Relaxed point defects in P4S3 (Pnma)

Each is one defect in a periodic cell, named by the atoms that it adds and removes. Nearby atoms may have rearranged, and its site needn't be the most stable one. Unless it was free, the lattice is the bulk crystal's, which may come from another functional.

One interstitial Co atom (CoP32S24, atomic moments summing to 0.9 μB), loosely relaxed in r2SCAN+rVV10:
57
Lattice="0 -9.5666 0 -10.4354 0 0 0 0 -13.736" pbc="T T T"
P -10.231 -7.105 -13.616
S -9.085 -8.854 -13.493
S -8.681 -5.683 -13.528
S -6.997 -2.28 -13.317
P -4.924 -1.968 -13.307
S -4.313 -3.578 -12.111
Co -5.94 -7.856 -11.969
P -7.564 -6.196 -11.796
S -4.813 -0.418 -11.792
P -7.946 -8.589 -11.749
S -0.475 -6.954 -11.599
P -7.464 -2.528 -11.282
P -9.147 -7.175 -10.528
P -5.616 -3.47 -10.458
P -0.722 -3.39 -10.269
P -0.52 -1.167 -10.264
P -4.871 -7.238 -10.158
P -5.931 -1.292 -10.219
P -3.134 -5.969 -9.525
P -3.048 -8.202 -9.281
P -2.286 -2.124 -9.29
S -9.966 -4.006 -8.666
S -9.661 -0.792 -8.659
S -6.176 -7.073 -8.531
S -3.64 -5.308 -7.617
S -3.599 -8.504 -7.285
P -10.103 -2.37 -7.323
S -1.759 -2.162 -7.264
P -4.878 -6.869 -6.889
P -5.428 -2.255 -6.768
S -6.817 -3.841 -6.617
P -0.252 -7.261 -6.452
S -6.719 -0.65 -6.315
S -8.596 -7.082 -6.237
S -0.851 -5.678 -5.185
S -0.579 -8.896 -5.144
S -4.455 -2.479 -4.907
P -7.705 -3.505 -4.751
P -7.625 -1.27 -4.535
P -8.339 -7.039 -4.161
P -6.058 -2.555 -3.564
P -10.03 -8.292 -3.404
P -4.837 -8.306 -3.384
P -10.212 -6.068 -3.426
P -0.842 -2.489 -3.298
P -4.7 -6.083 -3.177
P -2.969 -7.371 -2.574
P -2.422 -3.645 -2.205
P -2.429 -1.407 -2.157
S -9.665 -2.517 -1.965
S -5.909 -8.871 -1.694
S -5.65 -5.662 -1.37
S -3.211 -7.53 -0.5
S -1.507 -4.161 -0.397
S -1.526 -0.974 -0.321
P -5.294 -7.436 -0.243
P -0.167 -2.567 -0.077

One interstitial Co atom (CoP32S24, charge +2, atomic moments summing to 2.6 μB), loosely relaxed in r2SCAN+rVV10:
57
Lattice="0 -9.5666 0 -10.4354 0 0 0 0 -13.736" pbc="T T T"
P -0.23 -2.359 -13.717
S -8.658 -5.471 -13.316
S -7.037 -2.222 -13.307
P -4.957 -2.045 -13.245
P -8.136 -8.658 -12.037
Co -5.893 -7.946 -11.936
S -4.486 -3.616 -11.937
S -0.58 -7.085 -11.8
P -7.752 -6.354 -11.661
S -4.84 -0.499 -11.688
P -7.618 -2.427 -11.294
P -9.371 -7.493 -10.605
P -5.848 -3.42 -10.344
P -0.642 -3.372 -10.256
P -6.119 -1.213 -10.15
P -4.677 -7.017 -10.126
P -0.392 -1.16 -10.106
P -2.922 -8.127 -9.298
P -2.914 -5.869 -9.321
P -2.216 -2.141 -9.241
S -6.14 -7.013 -8.655
S -9.917 -4.097 -8.676
S -9.574 -0.906 -8.452
S -3.635 -8.621 -7.405
S -3.648 -5.385 -7.442
P -10.07 -2.555 -7.221
S -1.727 -2.32 -7.213
P -4.92 -7.009 -6.93
P -5.384 -2.328 -6.687
P -0.29 -7.279 -6.484
S -6.769 -3.914 -6.504
S -8.626 -7.21 -6.352
S -6.671 -0.717 -6.257
S -0.662 -8.889 -5.162
S -0.757 -5.655 -5.214
S -4.405 -2.507 -4.828
P -7.651 -3.548 -4.644
P -7.584 -1.313 -4.469
P -8.273 -7.17 -4.289
P -10.006 -8.328 -3.473
P -10.07 -6.093 -3.506
P -6.004 -2.569 -3.481
P -4.683 -8.323 -3.37
P -4.758 -6.085 -3.233
P -0.886 -2.536 -3.204
P -2.934 -7.189 -2.521
P -2.47 -1.352 -2.156
P -2.479 -3.597 -2.036
S -9.721 -2.481 -1.857
S -5.761 -8.946 -1.688
S -5.856 -5.691 -1.492
P -5.32 -7.376 -0.369
S -3.24 -7.297 -0.445
S -1.583 -0.785 -0.348
S -9.045 -8.616 -0.16
S -1.587 -3.967 -0.175
P -10.212 -6.846 -0.019

One interstitial O atom (OP32S24, charge -2), loosely relaxed in r2SCAN+rVV10:
57
Lattice="0 -9.5666 0 -10.4354 0 0 0 0 -13.736" pbc="T T T"
P -10.34 -6.992 -13.66
S -9.074 -8.662 -13.384
S -8.95 -5.43 -13.352
S -6.911 -2.274 -13.299
P -4.794 -2.224 -13.306
P -0.746 -2.186 -13.222
S -4.44 -3.845 -11.996
O -1.647 -2.05 -11.989
S -4.528 -0.615 -11.952
S -0.83 -6.976 -11.761
P -8.117 -8.217 -11.582
P -8.026 -5.979 -11.564
P -7.396 -2.314 -11.263
P -9.645 -7.048 -10.444
P -5.654 -3.396 -10.36
P -5.712 -1.172 -10.332
P -4.392 -6.999 -10.163
P -0.303 -3.366 -10.213
P -0.286 -1.126 -10.156
P -2.075 -2.252 -9.38
P -2.81 -8.189 -9.115
P -2.796 -5.948 -8.994
S -6.003 -7.062 -8.836
S -9.673 -3.926 -8.493
S -9.641 -0.709 -8.394
S -3.735 -8.77 -7.333
S -1.742 -2.332 -7.307
S -3.716 -5.57 -7.159
P -10.062 -2.349 -7.133
P -5.065 -7.18 -6.946
P -5.414 -2.452 -6.717
S -6.796 -4.028 -6.474
S -8.698 -7.244 -6.424
P -0.368 -7.238 -6.445
S -6.72 -0.83 -6.416
S -0.705 -5.611 -5.158
S -0.722 -8.839 -5.124
S -4.536 -2.504 -4.804
P -7.785 -3.556 -4.661
P -7.742 -1.326 -4.619
P -8.256 -7.24 -4.376
P -9.974 -8.335 -3.47
P -9.964 -6.1 -3.493
P -6.181 -2.495 -3.498
P -0.499 -2.519 -3.485
P -4.729 -6.1 -3.367
P -4.61 -8.338 -3.338
P -2.211 -1.318 -2.643
P -2.234 -3.549 -2.465
P -3.019 -7.115 -2.363
S -9.362 -2.445 -2.205
S -5.879 -8.873 -1.764
S -6.048 -5.647 -1.803
S -1.681 -0.634 -0.776
P -5.68 -7.225 -0.455
S -1.698 -3.926 -0.51
S -3.594 -7.107 -0.348

One interstitial O atom (OP32S24), loosely relaxed in r2SCAN+rVV10:
57
Lattice="0 -9.5666 0 -10.4354 0 0 0 0 -13.736" pbc="T T T"
P -10.26 -7.342 -13.697
S -8.912 -5.733 -13.498
S -8.927 -8.925 -13.281
S -7.064 -2.585 -13.349
P -4.957 -2.577 -13.331
S -4.636 -0.92 -12.061
S -4.631 -4.139 -11.95
S -0.795 -7.197 -11.831
P -8.029 -6.091 -11.636
P -8.043 -8.319 -11.488
P -7.543 -2.512 -11.31
P -9.64 -7.123 -10.474
P -0.346 -3.451 -10.375
P -5.851 -1.36 -10.416
P -5.84 -3.588 -10.339
P -4.35 -7.399 -10.153
P -0.315 -1.164 -10.204
O -1.975 -3.284 -10.061
P -2.313 -1.829 -9.327
P -2.744 -6.112 -9.246
P -2.755 -8.297 -8.872
S -5.958 -7.189 -8.827
S -9.876 -4.007 -8.564
S -9.542 -0.781 -8.571
S -3.651 -5.32 -7.542
S -1.797 -2.06 -7.297
P -10.121 -2.34 -7.245
S -3.661 -8.486 -6.995
P -4.998 -6.853 -6.974
P -5.421 -2.13 -6.803
S -6.79 -3.735 -6.734
P -0.323 -7.197 -6.468
S -8.661 -7.005 -6.459
S -6.732 -0.569 -6.238
S -0.517 -8.846 -5.153
S -0.815 -5.641 -5.127
S -4.445 -2.455 -4.956
P -7.668 -3.526 -4.842
P -7.625 -1.316 -4.506
P -8.193 -7 -4.414
P -6.033 -2.615 -3.607
P -9.809 -8.262 -3.506
P -9.996 -6.039 -3.491
P -4.707 -8.398 -3.424
P -4.659 -6.174 -3.348
P -0.899 -2.418 -3.309
P -2.987 -7.357 -2.449
P -2.497 -3.587 -2.259
P -2.503 -1.355 -2.157
S -9.734 -2.473 -1.966
S -5.952 -8.925 -1.825
S -5.866 -5.704 -1.705
S -1.612 -4.151 -0.454
P -5.592 -7.371 -0.438
S -3.489 -7.419 -0.411
S -1.598 -0.96 -0.31
P -0.257 -2.569 -0.09

One interstitial O atom (OP32S24, charge +2), loosely relaxed in r2SCAN+rVV10:
57
Lattice="0 -9.5666 0 -10.4354 0 0 0 0 -13.736" pbc="T T T"
P -10.298 -7.481 -13.706
P -4.675 -2.329 -13.255
S -8.896 -8.998 -13.115
S -6.817 -2.465 -12.971
S -4.041 -3.967 -12.122
P -8.188 -6.125 -11.942
S -4.25 -0.717 -11.879
S -0.787 -7.139 -11.799
O -7.075 -5.087 -11.6
P -7.949 -8.227 -11.435
P -7.142 -3.41 -11.141
P -9.633 -6.887 -10.482
P -0.679 -1.171 -10.451
P -5.067 -3.619 -10.315
P -0.855 -3.436 -10.28
P -4.446 -7.111 -10.11
P -4.539 -1.481 -9.952
P -2.378 -2.072 -9.376
P -2.837 -5.985 -9.042
P -2.9 -8.204 -8.908
S -6.069 -6.993 -8.801
S -9.917 -0.637 -8.835
S -10.182 -3.865 -8.573
P -10.359 -2.122 -7.367
S -3.732 -5.367 -7.266
S -2.044 -1.954 -7.334
S -3.851 -8.549 -7.083
P -5.145 -6.899 -6.893
P -5.633 -2.29 -6.863
S -6.999 -3.88 -6.664
S -8.777 -7.032 -6.478
S -6.923 -0.673 -6.461
P -0.443 -7.079 -6.428
S -0.719 -8.744 -5.165
S -0.799 -5.52 -5.052
S -4.62 -2.443 -5.027
P -7.838 -3.5 -4.782
P -7.777 -1.256 -4.643
P -8.248 -7.092 -4.446
P -6.188 -2.484 -3.651
P -9.915 -8.279 -3.541
P -9.971 -6.051 -3.47
P -4.777 -8.294 -3.39
P -0.678 -2.257 -3.352
P -4.639 -6.063 -3.338
P -2.994 -7.307 -2.465
P -2.367 -3.418 -2.455
P -2.288 -1.191 -2.222
S -9.564 -2.45 -1.948
S -6.002 -8.766 -1.753
S -5.797 -5.541 -1.673
S -1.556 -4.131 -0.663
S -3.45 -7.346 -0.416
P -5.549 -7.21 -0.406
S -1.452 -0.948 -0.312
S -8.979 -5.807 -0.067
P -0.176 -2.623 -0.139

One interstitial O atom (OP32S24, charge -1, atomic moments summing to 0.5 μB), loosely relaxed in r2SCAN+rVV10:
57
Lattice="0 -9.5666 0 -10.4354 0 0 0 0 -13.736" pbc="T T T"
P -10.217 -7.245 -13.628
S -8.881 -5.631 -13.39
S -6.962 -2.519 -13.354
P -4.855 -2.507 -13.376
S -8.869 -8.84 -13.315
S -4.524 -0.836 -12.141
S -4.497 -4.079 -12.016
S -0.743 -7.207 -11.752
P -7.956 -6.082 -11.565
P -7.95 -8.307 -11.511
O -4.462 -7.362 -11.419
P -7.397 -2.45 -11.304
P -5.68 -1.289 -10.459
P -9.556 -7.172 -10.427
P -5.664 -3.52 -10.374
P -0.54 -3.505 -10.264
P -0.48 -1.274 -10.295
P -4.122 -7.262 -9.983
P -2.2 -2.328 -9.339
P -2.637 -6.087 -9.006
P -2.639 -8.313 -8.878
S -5.889 -7.201 -8.859
S -9.678 -0.791 -8.678
S -9.764 -4.006 -8.635
P -10.047 -2.373 -7.33
S -1.711 -2.315 -7.3
S -3.64 -5.488 -7.122
S -3.633 -8.661 -6.911
P -5.001 -7.072 -6.871
P -5.403 -2.315 -6.814
S -6.745 -3.931 -6.589
S -6.743 -0.725 -6.458
P -0.315 -7.213 -6.433
S -8.647 -7.135 -6.448
S -0.563 -8.833 -5.095
S -0.689 -5.62 -5.099
S -4.454 -2.401 -4.93
P -7.656 -3.52 -4.758
P -7.652 -1.283 -4.666
P -8.137 -7.121 -4.414
P -6.065 -2.448 -3.605
P -9.796 -8.293 -3.477
P -4.793 -8.327 -3.473
P -9.877 -6.07 -3.481
P -4.768 -6.098 -3.453
P -0.832 -2.427 -3.355
P -3.063 -7.239 -2.564
P -2.434 -3.548 -2.262
P -2.428 -1.308 -2.248
S -9.664 -2.439 -2.013
S -5.956 -8.814 -1.795
S -5.924 -5.615 -1.771
S -3.472 -7.25 -0.511
P -5.585 -7.229 -0.446
S -1.53 -4.05 -0.447
S -1.517 -0.844 -0.426
P -0.186 -2.454 -0.135

One interstitial O atom (OP32S24, charge +1, atomic moments summing to 0.6 μB), loosely relaxed in r2SCAN+rVV10:
57
Lattice="0 -9.5666 0 -10.4354 0 0 0 0 -13.736" pbc="T T T"
P -10.255 -7.333 -13.716
S -8.914 -5.715 -13.541
S -8.917 -8.906 -13.261
P -4.919 -2.602 -13.304
S -7.027 -2.531 -13.328
S -4.556 -0.951 -12.033
S -0.792 -7.154 -11.851
S -4.642 -4.182 -11.929
P -8.027 -6.037 -11.678
P -8.032 -8.258 -11.486
P -7.509 -2.474 -11.294
P -9.642 -7.041 -10.493
P -0.344 -3.376 -10.37
P -5.783 -1.364 -10.388
P -5.842 -3.598 -10.323
P -0.202 -1.097 -10.229
P -4.47 -7.45 -10.14
O -1.995 -3.164 -10.072
P -2.804 -6.182 -9.3
P -2.176 -1.693 -9.329
P -2.904 -8.409 -8.906
S -6.039 -7.185 -8.789
S -9.502 -0.733 -8.554
S -9.894 -3.949 -8.548
S -3.624 -5.399 -7.568
S -1.798 -1.966 -7.293
P -10.117 -2.297 -7.227
S -3.734 -8.552 -7
P -5.031 -6.892 -6.956
P -5.417 -2.194 -6.794
S -6.764 -3.816 -6.697
P -0.346 -7.203 -6.483
S -8.684 -7.034 -6.459
S -6.753 -0.641 -6.266
S -0.564 -8.863 -5.182
S -0.824 -5.643 -5.146
S -4.43 -2.465 -4.952
P -7.64 -3.584 -4.806
P -7.617 -1.365 -4.508
P -8.23 -7.039 -4.412
P -6.01 -2.623 -3.594
P -9.855 -8.309 -3.527
P -10.033 -6.082 -3.501
P -4.703 -8.385 -3.426
P -4.647 -6.156 -3.341
P -0.882 -2.437 -3.303
P -2.981 -7.349 -2.443
P -2.495 -3.577 -2.248
P -2.47 -1.339 -2.163
S -9.72 -2.507 -1.957
S -5.953 -8.922 -1.836
S -5.875 -5.699 -1.712
P -5.601 -7.368 -0.448
S -3.499 -7.415 -0.411
S -1.614 -4.149 -0.443
S -1.561 -0.946 -0.32
P -0.251 -2.576 -0.086

One interstitial Fe atom (FeP32S24, charge +2), loosely relaxed in r2SCAN+rVV10:
57
Lattice="0 -9.5666 0 -10.4354 0 0 0 0 -13.736" pbc="T T T"
P -10.425 -7.818 -13.615
S -1.484 -3.914 -13.478
S -7.031 -2.399 -13.507
P -0.496 -2.061 -13.327
P -4.995 -2.515 -13.041
S -9.014 -9.2 -12.659
P -8.125 -5.973 -12.144
S -0.868 -7.082 -11.851
S -5.042 -4.122 -11.654
P -7.873 -2.293 -11.595
S -4.839 -0.908 -11.648
Fe -9.981 -1.396 -11.45
P -8.074 -7.977 -11.211
P -9.677 -6.523 -10.646
P -4.109 -7.253 -10.396
P -0.33 -3.341 -10.426
P -6.53 -3.578 -10.302
P -6.354 -1.319 -10.281
P -1.189 -0.746 -10.152
P -2.547 -8.394 -9.293
P -2.161 -2.524 -9.311
P -2.499 -6.137 -9.228
S -9.838 -0.428 -9.131
S -5.677 -7.347 -9.036
S -9.473 -3.659 -8.767
S -3.391 -9.031 -7.503
P -9.87 -2.031 -7.54
S -3.373 -5.793 -7.389
S -1.532 -2.295 -7.338
P -4.725 -7.423 -7.14
P -5.244 -2.555 -6.902
S -6.548 -0.912 -6.653
S -8.48 -7.312 -6.551
P -0.146 -7.241 -6.562
S -6.6 -4.121 -6.518
S -0.462 -5.57 -5.31
S -0.56 -8.799 -5.192
S -4.234 -2.476 -5.053
P -7.424 -1.294 -4.789
P -7.463 -3.536 -4.697
P -8.033 -7.246 -4.501
P -9.724 -6.041 -3.652
P -5.821 -2.394 -3.689
P -9.787 -8.276 -3.568
P -4.594 -6.11 -3.429
P -4.614 -8.341 -3.344
P -0.877 -2.412 -2.781
P -2.914 -7.2 -2.423
P -2.731 -1.511 -1.867
S -5.841 -5.541 -1.841
S -5.869 -8.768 -1.718
P -2.326 -3.724 -1.651
S -9.822 -2.01 -1.383
P -5.557 -7.11 -0.462
S -3.456 -7.106 -0.397
S -9.056 -6.301 -0.267
S -2.072 -0.74 -0.046

One interstitial Fe atom (FeP32S24, atomic moments summing to 1.9 μB), loosely relaxed in r2SCAN+rVV10:
57
Lattice="0 -9.5666 0 -10.4354 0 0 0 0 -13.736" pbc="T T T"
P -10.229 -7 -13.589
S -9.098 -8.767 -13.543
S -8.711 -5.549 -13.42
S -6.99 -2.294 -13.342
P -4.91 -2.046 -13.344
S -4.344 -3.655 -12.118
Fe -5.906 -7.76 -11.983
S -4.771 -0.475 -11.86
P -7.933 -8.64 -11.787
P -7.56 -6.187 -11.75
S -0.469 -6.976 -11.564
P -7.462 -2.486 -11.301
P -9.128 -7.248 -10.521
P -5.641 -3.479 -10.471
P -0.662 -3.405 -10.29
P -5.892 -1.281 -10.263
P -0.468 -1.181 -10.253
P -4.873 -7.299 -10.026
P -3.135 -6.009 -9.443
P -2.254 -2.159 -9.328
P -3.033 -8.252 -9.195
S -9.915 -4.038 -8.687
S -9.634 -0.816 -8.627
S -6.174 -7.157 -8.416
S -3.637 -5.365 -7.526
P -10.088 -2.42 -7.331
S -1.747 -2.231 -7.296
S -3.552 -8.544 -7.191
P -4.856 -6.934 -6.787
P -5.434 -2.307 -6.778
S -6.807 -3.899 -6.578
P -0.249 -7.261 -6.445
S -6.729 -0.704 -6.343
S -8.596 -7.148 -6.196
S -0.795 -5.652 -5.192
S -0.627 -8.866 -5.118
S -4.457 -2.479 -4.916
P -7.679 -3.534 -4.714
P -7.618 -1.295 -4.546
P -8.336 -7.098 -4.121
P -6.042 -2.547 -3.554
P -4.792 -8.296 -3.46
P -10.074 -8.289 -3.372
P -10.189 -6.06 -3.42
P -4.785 -6.064 -3.269
P -0.869 -2.468 -3.309
P -2.992 -7.248 -2.62
P -2.438 -3.606 -2.179
P -2.473 -1.364 -2.21
S -9.686 -2.434 -1.987
S -5.843 -8.915 -1.773
S -5.826 -5.7 -1.5
S -3.264 -7.395 -0.55
S -1.507 -4.044 -0.361
S -1.559 -0.845 -0.407
P -5.359 -7.42 -0.348
P -0.19 -2.418 -0.1

One interstitial Fe atom (FeP32S24, charge -2), loosely relaxed in r2SCAN+rVV10:
57
Lattice="0 -9.5666 0 -10.4354 0 0 0 0 -13.736" pbc="T T T"
S -9.052 -8.839 -13.66
P -10.12 -7.052 -13.615
S -8.643 -5.574 -13.389
S -7.026 -2.174 -13.364
P -4.954 -1.931 -13.217
Fe -6.012 -7.908 -11.965
S -4.461 -3.575 -12.015
P -7.93 -8.908 -11.809
P -7.401 -6.159 -11.708
S -4.878 -0.345 -11.708
S -0.381 -7.069 -11.58
P -7.624 -2.173 -11.311
P -8.976 -7.358 -10.627
P -5.991 -3.529 -10.519
P -4.924 -7.276 -10.257
P -0.666 -3.402 -10.302
P -0.527 -1.175 -10.256
P -5.993 -1.335 -10.124
P -3.207 -5.94 -9.606
P -3.037 -8.178 -9.426
P -2.263 -2.202 -9.292
S -9.866 -4.021 -8.73
S -9.665 -0.783 -8.657
S -6.134 -7.154 -8.488
S -3.569 -5.364 -7.629
S -3.459 -8.553 -7.402
P -10.053 -2.409 -7.372
S -1.708 -2.269 -7.267
P -4.781 -6.965 -6.918
P -5.381 -2.346 -6.809
S -6.763 -3.931 -6.583
P -0.16 -7.242 -6.452
S -6.67 -0.726 -6.399
S -8.512 -7.174 -6.108
S -0.725 -5.632 -5.205
S -0.625 -8.835 -5.136
S -4.423 -2.487 -4.928
P -7.638 -3.523 -4.73
P -7.57 -1.28 -4.598
P -8.35 -7.131 -4.022
P -6.012 -2.521 -3.569
P -4.797 -8.281 -3.375
P -10.207 -6.057 -3.386
P -10.141 -8.284 -3.342
P -0.968 -2.49 -3.29
P -4.827 -6.052 -3.153
P -3.001 -7.206 -2.554
P -2.495 -3.619 -2.085
P -2.542 -1.385 -2.144
S -9.732 -2.434 -2.039
S -5.808 -8.932 -1.693
S -5.826 -5.725 -1.371
S -3.243 -7.38 -0.486
S -1.559 -0.833 -0.392
S -1.483 -4.029 -0.304
P -5.361 -7.465 -0.14
P -0.167 -2.392 -0.112

One interstitial Fe atom (FeP32S24, charge -1, atomic moments summing to 1 μB), loosely relaxed in r2SCAN+rVV10:
57
Lattice="0 -9.5666 0 -10.4354 0 0 0 0 -13.736" pbc="T T T"
S -9.077 -8.798 -13.588
P -10.171 -7.045 -13.637
S -8.663 -5.567 -13.411
S -7.031 -2.274 -13.377
P -4.97 -1.938 -13.235
S -4.404 -3.582 -12.068
Fe -5.993 -7.806 -11.98
P -7.512 -6.289 -11.792
P -7.994 -8.779 -11.699
S -4.961 -0.403 -11.695
S -0.478 -7.012 -11.628
P -7.605 -2.535 -11.355
P -9.125 -7.213 -10.569
P -5.826 -3.561 -10.493
P -0.688 -3.4 -10.279
P -0.509 -1.176 -10.261
P -4.85 -7.269 -10.214
P -6.128 -1.39 -10.18
P -3.128 -5.959 -9.577
P -2.997 -8.197 -9.354
P -2.275 -2.16 -9.303
S -9.913 -4.016 -8.688
S -9.649 -0.8 -8.655
S -6.121 -7.142 -8.515
S -3.585 -5.334 -7.639
S -3.476 -8.508 -7.334
P -10.074 -2.391 -7.339
S -1.73 -2.216 -7.276
P -4.806 -6.917 -6.907
P -5.396 -2.284 -6.786
S -6.775 -3.873 -6.594
P -0.153 -7.258 -6.46
S -6.684 -0.678 -6.335
S -8.505 -7.13 -6.131
S -0.571 -8.872 -5.153
S -0.762 -5.657 -5.225
S -4.427 -2.478 -4.919
P -7.65 -3.513 -4.728
P -7.576 -1.275 -4.542
P -8.326 -7.088 -4.048
P -6.012 -2.543 -3.556
P -10.086 -8.292 -3.372
P -4.814 -8.298 -3.384
P -10.215 -6.067 -3.419
P -0.926 -2.477 -3.283
P -4.774 -6.067 -3.193
P -2.973 -7.273 -2.612
P -2.506 -1.372 -2.15
P -2.476 -3.612 -2.125
S -9.717 -2.454 -1.995
S -5.813 -8.893 -1.665
S -5.726 -5.686 -1.388
S -3.173 -7.414 -0.536
S -1.555 -0.862 -0.366
S -1.508 -4.063 -0.328
P -5.263 -7.417 -0.189
P -0.188 -2.437 -0.088

One interstitial Fe atom (FeP32S24, charge +1, atomic moments summing to 2.8 μB), loosely relaxed in r2SCAN+rVV10:
57
Lattice="0 -9.5666 0 -10.4354 0 0 0 0 -13.736" pbc="T T T"
S -8.941 -6.03 -13.713
P -10.34 -7.585 -13.562
S -6.777 -2.498 -13.638
P -4.701 -2.512 -13.298
S -8.939 -9.105 -12.861
S -4.554 -0.866 -11.967
S -4.616 -4.1 -11.901
Fe -9.71 -1.667 -11.901
P -8.006 -6.022 -11.835
S -0.787 -7.101 -11.723
P -7.508 -2.42 -11.699
P -8.004 -8.159 -11.226
P -6.036 -3.567 -10.465
P -5.973 -1.316 -10.504
P -9.591 -6.773 -10.448
P -0.155 -3.239 -10.348
P -0.679 -0.91 -10.19
P -4.407 -7.142 -10.135
P -2.072 -2.484 -9.467
P -2.825 -8.292 -9.057
P -2.766 -6.052 -9.055
S -5.979 -7.107 -8.761
S -9.384 -3.581 -8.667
S -9.959 -0.381 -8.528
S -1.689 -2.491 -7.416
P -10.046 -2.113 -7.3
S -3.691 -8.769 -7.225
S -3.625 -5.565 -7.216
P -4.996 -7.138 -6.891
P -5.47 -2.48 -6.858
S -6.757 -0.843 -6.516
S -8.675 -7.223 -6.396
P -0.346 -7.229 -6.363
S -6.82 -4.043 -6.423
S -0.671 -5.598 -5.075
S -0.659 -8.829 -5.008
S -4.398 -2.443 -5.042
P -7.6 -3.494 -4.563
P -7.554 -1.254 -4.626
P -8.169 -7.183 -4.363
P -5.914 -2.379 -3.605
P -9.86 -8.288 -3.409
P -4.639 -6.157 -3.402
P -9.874 -6.054 -3.446
P -4.682 -8.383 -3.334
P -0.811 -2.569 -3.257
P -2.952 -7.267 -2.44
P -2.563 -1.495 -2.348
P -2.389 -3.731 -2.158
S -5.839 -5.588 -1.787
S -9.731 -2.345 -1.834
S -5.891 -8.811 -1.678
S -1.811 -0.805 -0.526
P -5.538 -7.163 -0.412
S -3.436 -7.184 -0.398
S -1.569 -4.016 -0.251
P -0.406 -2.286 -0.054

One interstitial Fe atom (FeP32S24, charge +3, atomic moments summing to 2.9 μB), loosely relaxed in r2SCAN+rVV10:
57
Lattice="0 -9.5666 0 -10.4354 0 0 0 0 -13.736" pbc="T T T"
P -10.398 -7.747 -13.623
S -1.555 -3.946 -13.602
S -6.904 -2.543 -13.547
P -0.578 -2.108 -13.445
P -4.854 -2.569 -13.091
S -8.964 -9.14 -12.712
P -8.053 -5.959 -12.154
S -0.798 -7.064 -11.811
S -4.784 -0.9 -11.764
S -4.815 -4.141 -11.66
P -7.681 -2.48 -11.624
Fe -9.876 -1.464 -11.476
P -7.982 -7.974 -11.244
P -9.584 -6.527 -10.628
P -4.215 -7.273 -10.272
P -6.274 -3.596 -10.277
P -0.44 -3.331 -10.325
P -6.231 -1.345 -10.334
P -1.48 -0.503 -10.161
P -2.26 -2.396 -9.305
S -10.008 -0.378 -9.297
P -2.558 -6.159 -9.164
P -2.715 -8.396 -9.08
S -5.776 -7.257 -8.9
S -9.524 -3.552 -8.736
P -9.952 -1.877 -7.54
S -3.545 -8.956 -7.275
S -3.397 -5.714 -7.329
S -1.583 -2.162 -7.336
P -4.82 -7.278 -7.002
P -5.288 -2.582 -6.863
S -8.536 -7.41 -6.587
S -6.588 -0.935 -6.624
P -0.199 -7.322 -6.54
S -6.66 -4.14 -6.489
S -0.448 -5.625 -5.311
S -0.561 -8.842 -5.115
S -4.291 -2.519 -5.01
P -7.477 -1.317 -4.765
P -7.527 -3.558 -4.666
P -8 -7.303 -4.557
P -9.653 -6.066 -3.683
P -5.884 -2.422 -3.654
P -9.727 -8.3 -3.541
P -4.579 -6.152 -3.437
P -4.582 -8.385 -3.326
P -0.797 -2.442 -2.861
P -2.883 -7.219 -2.433
P -2.675 -1.506 -2.043
S -5.828 -5.575 -1.856
P -2.323 -3.732 -1.808
S -5.833 -8.8 -1.695
S -9.784 -2.061 -1.403
P -5.529 -7.125 -0.457
S -3.427 -7.097 -0.405
S -9.026 -6.226 -0.261
S -2.067 -0.726 -0.196

One interstitial Fe atom (FeP32S24, charge +4), relaxed in r2SCAN+rVV10:
57
Lattice="0 -9.5666 0 -10.4354 0 0 0 0 -13.736" pbc="T T T"
S -8.583 -5.516 -13.707
P -9.707 -7.296 -13.64
S -8.269 -8.83 -13.5
P -4.661 -3.124 -13.307
S -6.751 -2.812 -13.259
S -3.948 -1.514 -12.133
Fe -5.604 -6.708 -12.008
P -7.458 -5.672 -11.926
S -4.36 -4.706 -11.86
P -7.089 -8.391 -11.782
S -10.39 -7.259 -11.603
P -7.417 -3.465 -11.338
P -8.585 -7.055 -10.625
P -1.016 -3.546 -10.565
P -0.97 -1.26 -10.434
P -5.526 -3.85 -10.259
P -4.665 -1.816 -10.148
P -5.063 -7.029 -9.875
P -3.222 -8.234 -9.383
P -2.588 -2.419 -9.447
P -3.302 -6.013 -8.992
S -10.306 -4.135 -8.931
S -10.218 -0.873 -8.772
S -6.413 -7.398 -8.328
S -3.75 -9.02 -7.524
P -0.112 -2.552 -7.52
S -2.238 -2.531 -7.408
S -3.879 -5.851 -7.006
P -5.746 -2.521 -6.854
P -5.078 -7.579 -6.722
S -6.962 -4.234 -6.702
S -7.254 -1.029 -6.595
P -0.679 -6.704 -6.32
S -8.968 -6.86 -6.05
S -1.071 -4.998 -5.158
S -1.335 -8.235 -5.005
P -7.884 -3.795 -4.902
S -4.847 -2.486 -4.933
P -8.157 -1.534 -4.806
P -8.471 -5.966 -4.236
P -6.485 -2.602 -3.657
P -4.368 -6.055 -3.477
P -0.034 -5.471 -3.398
P -4.357 -8.335 -3.259
P -0.779 -2.024 -3.198
P -0.641 -7.625 -3.077
P -2.724 -7.128 -2.389
P -2.284 -3.212 -2.043
S -9.504 -2.095 -1.985
S -5.488 -5.428 -1.851
P -2.268 -0.993 -1.888
S -5.506 -8.695 -1.567
P -5.133 -6.95 -0.412
S -2.991 -6.946 -0.347
S -1.257 -3.8 -0.322
S -1.191 -0.596 -0.143
P -10.302 -2.234 -0.039
